Relaxed structures: Fm-3m CaO(100) on I-42d CaGeN2(001)

5 cells of CaO(100) on 2 of CaGeN2(001), with [031] along [1-10]; the film is strained by +1.4% and +1.4% in the plane and −0.4% along its normal. The learned potential PET-MAD placed the film on the substrate, for up to three pairs of terminations. DFT then relaxed up to 6 Å on each side of the interface, with the rest of the substrate held and the rest of the film rigid, and the same atoms of each slab alone.

The interface (62 Ca, 22 Ge, 44 N and 40 O atoms), relaxed in r2SCAN+rVV10:
168
Lattice="5.4352 5.4352 0 -5.4352 5.4352 0 0 0 51.2" pbc="T T F"
N 0.778 1.96 6.685
N 0.778 7.395 6.685
Ca -2.644 2.735 7.07
Ca -2.644 8.17 7.07
Ge 0.262 0.447 7.358
Ge 0.262 5.882 7.358
N -4.08 4.582 8.07
N 1.355 4.582 8.07
N -1.347 6.315 8.161
N 4.088 6.315 8.161
Ca 0.104 2.784 9.006
Ge -2.701 5.411 9.029
Ge 2.734 5.411 9.029
Ca 0.104 8.219 9.006
N -1.802 4.009 9.848
N 3.634 4.009 9.848
N -3.622 6.72 9.985
N 1.813 6.72 9.985
Ca -0.022 5.439 10.809
Ca 5.413 5.439 10.809
Ge -2.707 8.123 10.803
Ge 2.728 8.123 10.803
N -1.369 1.785 11.725
N 1.351 3.634 11.652
N -1.369 7.22 11.725
N 1.351 9.069 11.652
Ge 0 2.718 12.569
Ca -2.718 5.435 12.569
Ca 2.718 5.435 12.569
Ge 0 8.153 12.569
N 0.928 1.359 13.452
N -0.929 4.076 13.452
N 0.928 6.794 13.452
N -0.929 9.512 13.452
Ge 0 0 14.336
Ca -2.718 2.718 14.336
Ca 2.718 2.718 14.336
Ge 0 5.435 14.336
N -4.076 4.507 15.219
N 1.359 4.507 15.219
N -1.359 6.364 15.219
N 4.076 6.364 15.219
Ca 0 2.718 16.102
Ge -2.718 5.435 16.102
Ge 2.718 5.435 16.102
Ca 0 8.153 16.102
N -1.789 4.076 16.986
N 3.646 4.076 16.986
N -3.646 6.794 16.986
N 1.789 6.794 16.986
Ca 0 0 17.869
Ge -2.718 2.718 17.869
Ge 2.718 2.718 17.869
Ca 0 5.435 17.869
N -1.359 1.789 18.753
N 1.359 3.646 18.753
N -1.359 7.224 18.753
N 1.359 9.081 18.753
Ge 0 2.718 19.636
Ca -2.718 5.435 19.636
Ca 2.718 5.435 19.636
Ge 0 8.153 19.636
N -0.945 9.54 20.434
N 0.927 6.783 20.499
N 0.912 1.368 20.554
N -0.906 4.053 20.563
Ca 2.673 8.16 21.311
Ge 0.019 5.44 21.41
Ge 5.383 5.419 21.4
Ca -2.672 8.166 21.417
N -1.383 6.338 22.206
N 3.982 6.359 22.226
N -4.144 4.481 22.275
N 1.377 4.56 22.355
Ca 0.015 2.72 22.971
Ge -2.767 5.443 23.075
Ge 2.759 5.405 23.267
Ca 0.151 7.931 23.477
N -3.607 6.962 23.806
N -2.046 4.097 24.102
N 3.741 4.089 24.127
N 1.972 6.702 24.385
Ge -2.365 7.943 24.734
Ge -2.161 2.437 24.854
Ca -4.965 5.686 25.264
N -0.501 2.292 25.427
Ca -0.356 4.928 25.481
N -1.095 7.059 25.514
O -4.317 5.686 27.542
Ca 0.102 2.494 27.788
O -0.853 4.742 27.778
Ca -1.896 6.958 27.76
Ca -3.13 3.6 27.939
O 2.298 3.631 27.928
Ca 4.418 4.645 27.975
Ca 1.322 5.894 27.991
O 3.371 6.874 28.061
O 0.236 8.036 28.106
O 0.164 2.515 30.246
Ca -0.918 4.723 30.23
Ca -4.185 5.809 30.25
O -2.039 6.861 30.232
Ca 2.299 3.594 30.253
O -3.08 3.685 30.254
O 4.511 4.72 30.272
O 1.236 5.789 30.287
Ca 3.439 6.896 30.305
Ca 0.147 7.977 30.315
Ca 0.158 2.539 32.64
Ca -3.104 3.626 32.64
O 2.332 3.626 32.64
O -0.93 4.714 32.64
Ca 4.506 4.713 32.64
O -4.191 5.801 32.64
Ca 1.245 5.801 32.64
Ca -2.017 6.888 32.64
O 3.419 6.888 32.64
O 0.158 7.975 32.64
O 0.158 2.539 35.027
O -3.104 3.626 35.027
Ca 2.332 3.626 35.027
Ca -0.93 4.714 35.027
O 4.506 4.713 35.027
Ca -4.191 5.801 35.027
O 1.245 5.801 35.027
O -2.017 6.888 35.027
Ca 3.419 6.888 35.027
Ca 0.158 7.975 35.027
Ca 0.158 2.539 37.413
Ca -3.104 3.626 37.413
O 2.332 3.626 37.413
O -0.93 4.714 37.413
Ca 4.506 4.713 37.413
O -4.191 5.801 37.413
Ca 1.245 5.801 37.413
Ca -2.017 6.888 37.413
O 3.419 6.888 37.413
O 0.158 7.975 37.413
O 0.158 2.539 39.799
O -3.104 3.626 39.799
Ca 2.332 3.626 39.799
Ca -0.93 4.714 39.799
O 4.506 4.713 39.799
Ca -4.191 5.801 39.799
O 1.245 5.801 39.799
O -2.017 6.888 39.799
Ca 3.419 6.888 39.799
Ca 0.158 7.975 39.799
Ca 0.158 2.541 42.176
Ca -3.103 3.628 42.176
O 2.33 3.627 42.168
O -0.932 4.714 42.168
Ca 4.506 4.715 42.176
O -4.193 5.801 42.168
Ca 1.245 5.802 42.176
Ca -2.016 6.889 42.176
O 3.417 6.888 42.168
O 0.155 7.975 42.168
O 0.156 2.537 44.494
O -3.105 3.624 44.494
Ca 2.331 3.626 44.522
Ca -0.93 4.713 44.522
O 4.505 4.712 44.494
Ca -4.191 5.8 44.522
O 1.243 5.799 44.494
O -2.018 6.886 44.494
Ca 3.418 6.887 44.522
Ca 0.157 7.974 44.522

The strained slab of Fm-3m CaO(100) alone (40 Ca and 40 O atoms), relaxed in r2SCAN+rVV10:
80
Lattice="5.4352 5.4352 0 -5.4352 5.4352 0 0 0 30.24" pbc="T T F"
Ca 0.161 2.539 6.829
Ca -3.1 3.626 6.829
O 2.335 3.625 6.847
O -0.926 4.712 6.847
Ca 4.509 4.713 6.829
O -4.187 5.799 6.847
Ca 1.248 5.8 6.829
Ca -2.013 6.887 6.829
O 3.422 6.886 6.847
O 0.161 7.974 6.847
O 0.161 2.539 9.159
O -3.1 3.626 9.159
Ca 2.335 3.626 9.169
Ca -0.926 4.713 9.169
O 4.51 4.713 9.159
Ca -4.187 5.8 9.169
O 1.248 5.8 9.159
O -2.013 6.887 9.159
Ca 3.422 6.887 9.169
Ca 0.161 7.974 9.169
Ca 0.162 2.539 11.541
Ca -3.099 3.626 11.541
O 2.336 3.626 11.541
O -0.925 4.713 11.541
Ca 4.51 4.713 11.541
O -4.186 5.8 11.541
Ca 1.249 5.8 11.541
Ca -2.012 6.887 11.541
O 3.423 6.887 11.541
O 0.162 7.974 11.541
O 0.162 2.539 13.928
O -3.099 3.626 13.928
Ca 2.336 3.626 13.928
Ca -0.925 4.713 13.928
O 4.51 4.713 13.928
Ca -4.186 5.8 13.928
O 1.249 5.8 13.928
O -2.012 6.887 13.928
Ca 3.423 6.887 13.928
Ca 0.162 7.974 13.928
Ca 0.162 2.539 16.314
Ca -3.099 3.626 16.314
O 2.336 3.626 16.314
O -0.925 4.713 16.314
Ca 4.51 4.713 16.314
O -4.186 5.8 16.314
Ca 1.249 5.8 16.314
Ca -2.012 6.887 16.314
O 3.423 6.887 16.314
O 0.162 7.974 16.314
O 0.162 2.539 18.7
O -3.099 3.626 18.7
Ca 2.336 3.626 18.7
Ca -0.925 4.713 18.7
O 4.51 4.713 18.7
Ca -4.186 5.8 18.7
O 1.249 5.8 18.7
O -2.012 6.887 18.7
Ca 3.423 6.887 18.7
Ca 0.162 7.974 18.7
Ca 0.162 2.54 21.077
Ca -3.099 3.627 21.077
O 2.334 3.626 21.069
O -0.927 4.713 21.069
Ca 4.51 4.714 21.077
O -4.189 5.8 21.069
Ca 1.249 5.801 21.077
Ca -2.012 6.888 21.077
O 3.421 6.887 21.069
O 0.16 7.974 21.069
O 0.161 2.537 23.395
O -3.101 3.624 23.395
Ca 2.335 3.626 23.423
Ca -0.926 4.713 23.423
O 4.509 4.711 23.395
Ca -4.187 5.8 23.423
O 1.248 5.798 23.395
O -2.014 6.885 23.395
Ca 3.422 6.887 23.423
Ca 0.161 7.974 23.423
